Relaxed crystal structures

Sc2Rh5AlB2 (P4/mbm), relaxed in r2SCAN:
{"group": "P4/mbm", "cell": {"a": 9.282, "c": 3.036}, "sites": [["Sc", "4g", 0.1751, 0.6751, 0], ["Rh", "2c", 0, 0.5, 0.5], ["Rh", "8j", 0.0707, 0.2163, 0.5], ["Al", "2a", 0, 0, 0], ["B", "4g", 0.3757, 0.8757, 0]]}

Sc2Ir5AlB2 (P4/mbm), relaxed in r2SCAN:
{"group": "P4/mbm", "cell": {"a": 9.396, "c": 3.002}, "sites": [["Sc", "4g", 0.1765, 0.6765, 0], ["Ir", "2c", 0, 0.5, 0.5], ["Ir", "8j", 0.0697, 0.2158, 0.5], ["Al", "2a", 0, 0, 0], ["B", "4g", 0.3753, 0.8753, 0]]}

ScTa2Os5B2 (P4/mbm), relaxed in r2SCAN:
{"group": "P4/mbm", "cell": {"a": 9.425, "c": 3.047}, "sites": [["Ta", "4g", 0.1786, 0.6786, 0], ["Os", "2c", 0, 0.5, 0.5], ["Os", "8j", 0.0719, 0.2196, 0.5], ["Sc", "2a", 0, 0, 0], ["B", "4g", 0.377, 0.877, 0]]}

Sc2TaOs5B2 (P4/mbm), relaxed in r2SCAN:
{"group": "P4/mbm", "cell": {"a": 9.524, "c": 3.054}, "sites": [["Sc", "4g", 0.1756, 0.6756, 0], ["Os", "2c", 0, 0.5, 0.5], ["Os", "8j", 0.0705, 0.2187, 0.5], ["Ta", "2a", 0, 0, 0], ["B", "4g", 0.3789, 0.8789, 0]]}

Sc2WOs4IrB2 (P4/mbm), relaxed in r2SCAN:
{"group": "P4/mbm", "cell": {"a": 9.478, "c": 3.035}, "sites": [["Sc", "4g", 0.1776, 0.6776, 0], ["Ir", "2c", 0, 0.5, 0.5], ["Os", "8j", 0.0682, 0.2175, 0.5], ["W", "2a", 0, 0, 0], ["B", "4g", 0.3767, 0.8767, 0]]}

Sc2ReOs4IrB2 (P4/mbm), relaxed in r2SCAN:
{"group": "P4/mbm", "cell": {"a": 9.508, "c": 2.986}, "sites": [["Sc", "4g", 0.1778, 0.6778, 0], ["Ir", "2c", 0, 0.5, 0.5], ["Os", "8j", 0.0693, 0.2185, 0.5], ["Re", "2a", 0, 0, 0], ["B", "4g", 0.3767, 0.8767, 0]]}

ScTa2Os4IrB2 (P4/mbm), relaxed in r2SCAN:
{"group": "P4/mbm", "cell": {"a": 9.445, "c": 3.038}, "sites": [["Ta", "4g", 0.1813, 0.6813, 0], ["Ir", "2c", 0, 0.5, 0.5], ["Os", "8j", 0.0684, 0.2216, 0.5], ["Sc", "2a", 0, 0, 0], ["B", "4g", 0.375, 0.875, 0]]}

Sc2ReOs5B2 (P4/mbm), relaxed in r2SCAN:
{"group": "P4/mbm", "cell": {"a": 9.49, "c": 2.996}, "sites": [["Sc", "4g", 0.1754, 0.6754, 0], ["Os", "2c", 0, 0.5, 0.5], ["Os", "8j", 0.0706, 0.2171, 0.5], ["Re", "2a", 0, 0, 0], ["B", "4g", 0.3793, 0.8793, 0]]}

Sc2WOs4IrB2 (P4/mbm), relaxed in PBEsol:
{"group": "P4/mbm", "cell": {"a": 9.431, "c": 3.024}, "sites": [["Sc", "4g", 0.1775, 0.6775, 0], ["Ir", "2c", 0, 0.5, 0.5], ["Os", "8j", 0.0681, 0.2175, 0.5], ["W", "2a", 0, 0, 0], ["B", "4g", 0.3768, 0.8768, 0]]}

Sc2WCoOs4B2 (P4/mbm), relaxed in PBEsol:
{"group": "P4/mbm", "cell": {"a": 9.245, "c": 3.03}, "sites": [["Sc", "4g", 0.1761, 0.6761, 0], ["Co", "2c", 0, 0.5, 0.5], ["Os", "8j", 0.0647, 0.2232, 0.5], ["W", "2a", 0, 0, 0], ["B", "4g", 0.3894, 0.8894, 0]]}

Sc2WNiOs4B2 (P4/mbm), relaxed in r2SCAN:
{"group": "P4/mbm", "cell": {"a": 9.288, "c": 3.056}, "sites": [["Sc", "4g", 0.1791, 0.6791, 0], ["Ni", "2c", 0, 0.5, 0.5], ["Os", "8j", 0.0624, 0.2242, 0.5], ["W", "2a", 0, 0, 0], ["B", "4g", 0.3867, 0.8867, 0]]}

ScTa2CoOs4B2 (P4/mbm), relaxed in r2SCAN:
{"group": "P4/mbm", "cell": {"a": 9.245, "c": 3.054}, "sites": [["Ta", "4g", 0.1783, 0.6783, 0], ["Co", "2c", 0, 0.5, 0.5], ["Os", "8j", 0.061, 0.2275, 0.5], ["Sc", "2a", 0, 0, 0], ["B", "4g", 0.3856, 0.8856, 0]]}

Sc2VNiOs4B2 (P4/mbm), relaxed in PBEsol:
{"group": "P4/mbm", "cell": {"a": 9.143, "c": 3.016}, "sites": [["Sc", "4g", 0.178, 0.678, 0], ["Ni", "2c", 0, 0.5, 0.5], ["Os", "8j", 0.0632, 0.2195, 0.5], ["V", "2a", 0, 0, 0], ["B", "4g", 0.3829, 0.8829, 0]]}

Sc2TaNiOs4B2 (P4/mbm), relaxed in r2SCAN:
{"group": "P4/mbm", "cell": {"a": 9.348, "c": 3.075}, "sites": [["Sc", "4g", 0.1796, 0.6796, 0], ["Ni", "2c", 0, 0.5, 0.5], ["Os", "8j", 0.0623, 0.2265, 0.5], ["Ta", "2a", 0, 0, 0], ["B", "4g", 0.3842, 0.8842, 0]]}

Sc2WCoOs4B2 (P4/mbm), relaxed in r2SCAN:
{"group": "P4/mbm", "cell": {"a": 9.302, "c": 3.039}, "sites": [["Sc", "4g", 0.1763, 0.6763, 0], ["Co", "2c", 0, 0.5, 0.5], ["Os", "8j", 0.0645, 0.223, 0.5], ["W", "2a", 0, 0, 0], ["B", "4g", 0.3878, 0.8878, 0]]}

Sc2WCoOs4B2 (P4/mbm), no spin, relaxed in r2SCAN:
{"group": "P4/mbm", "cell": {"a": 9.297, "c": 3.039}, "sites": [["Sc", "4g", 0.1763, 0.6763, 0], ["Co", "2c", 0, 0.5, 0.5], ["Os", "8j", 0.0643, 0.2232, 0.5], ["W", "2a", 0, 0, 0], ["B", "4g", 0.3883, 0.8883, 0]]}

Sc2WFeOs4B2 (P4/mbm), relaxed in r2SCAN:
{"group": "P4/mbm", "cell": {"a": 9.341, "c": 3.058}, "sites": [["Sc", "4g", 0.1856, 0.6856, 0], ["Fe", "2c", 0, 0.5, 0.5], ["Os", "8j", 0.0588, 0.225, 0.5], ["W", "2a", 0, 0, 0], ["B", "4g", 0.3878, 0.8878, 0]]}

Sc2WNiOs4B2 (P4/mbm), relaxed in PBEsol:
{"group": "P4/mbm", "cell": {"a": 9.239, "c": 3.045}, "sites": [["Sc", "4g", 0.1786, 0.6786, 0], ["Ni", "2c", 0, 0.5, 0.5], ["Os", "8j", 0.0632, 0.224, 0.5], ["W", "2a", 0, 0, 0], ["B", "4g", 0.3876, 0.8876, 0]]}

Sc2WCoOs4B2 (P4/mmm), relaxed in r2SCAN:
{"group": "P4/mmm", "cell": {"a": 4.152, "c": 8.061}, "sites": [["Sc", "1a", 0, 0, 0], ["Sc", "1b", 0, 0, 0.5], ["Co", "1c", 0.5, 0.5, 0], ["W", "1d", 0.5, 0.5, 0.5], ["Os", "4i", 0, 0.5, 0.2529], ["B", "2h", 0.5, 0.5, 0.2352]]}

Sc2WCoOs4B2 (P2/m), relaxed in r2SCAN:
{"group": "P2/m", "cell": {"a": 9.434, "b": 3.037, "c": 9.285, "beta": 90.55}, "sites": [["Sc", "2m", 0.1746, 0, 0.6738], ["Sc", "2m", 0.3227, 0, 0.1751], ["Os", "1f", 0, 0.5, 0.5], ["Os", "1e", 0.5, 0.5, 0], ["W", "1a", 0, 0, 0], ["W", "1g", 0.5, 0, 0.5], ["Co", "2n", 0.0689, 0.5, 0.2158], ["Os", "2n", 0.7889, 0.5, 0.0684], ["Os", "2n", 0.5724, 0.5, 0.2848], ["Os", "2n", 0.2798, 0.5, 0.4247], ["B", "2m", 0.3769, 0, 0.8801], ["B", "2m", 0.1178, 0, 0.3734]]}
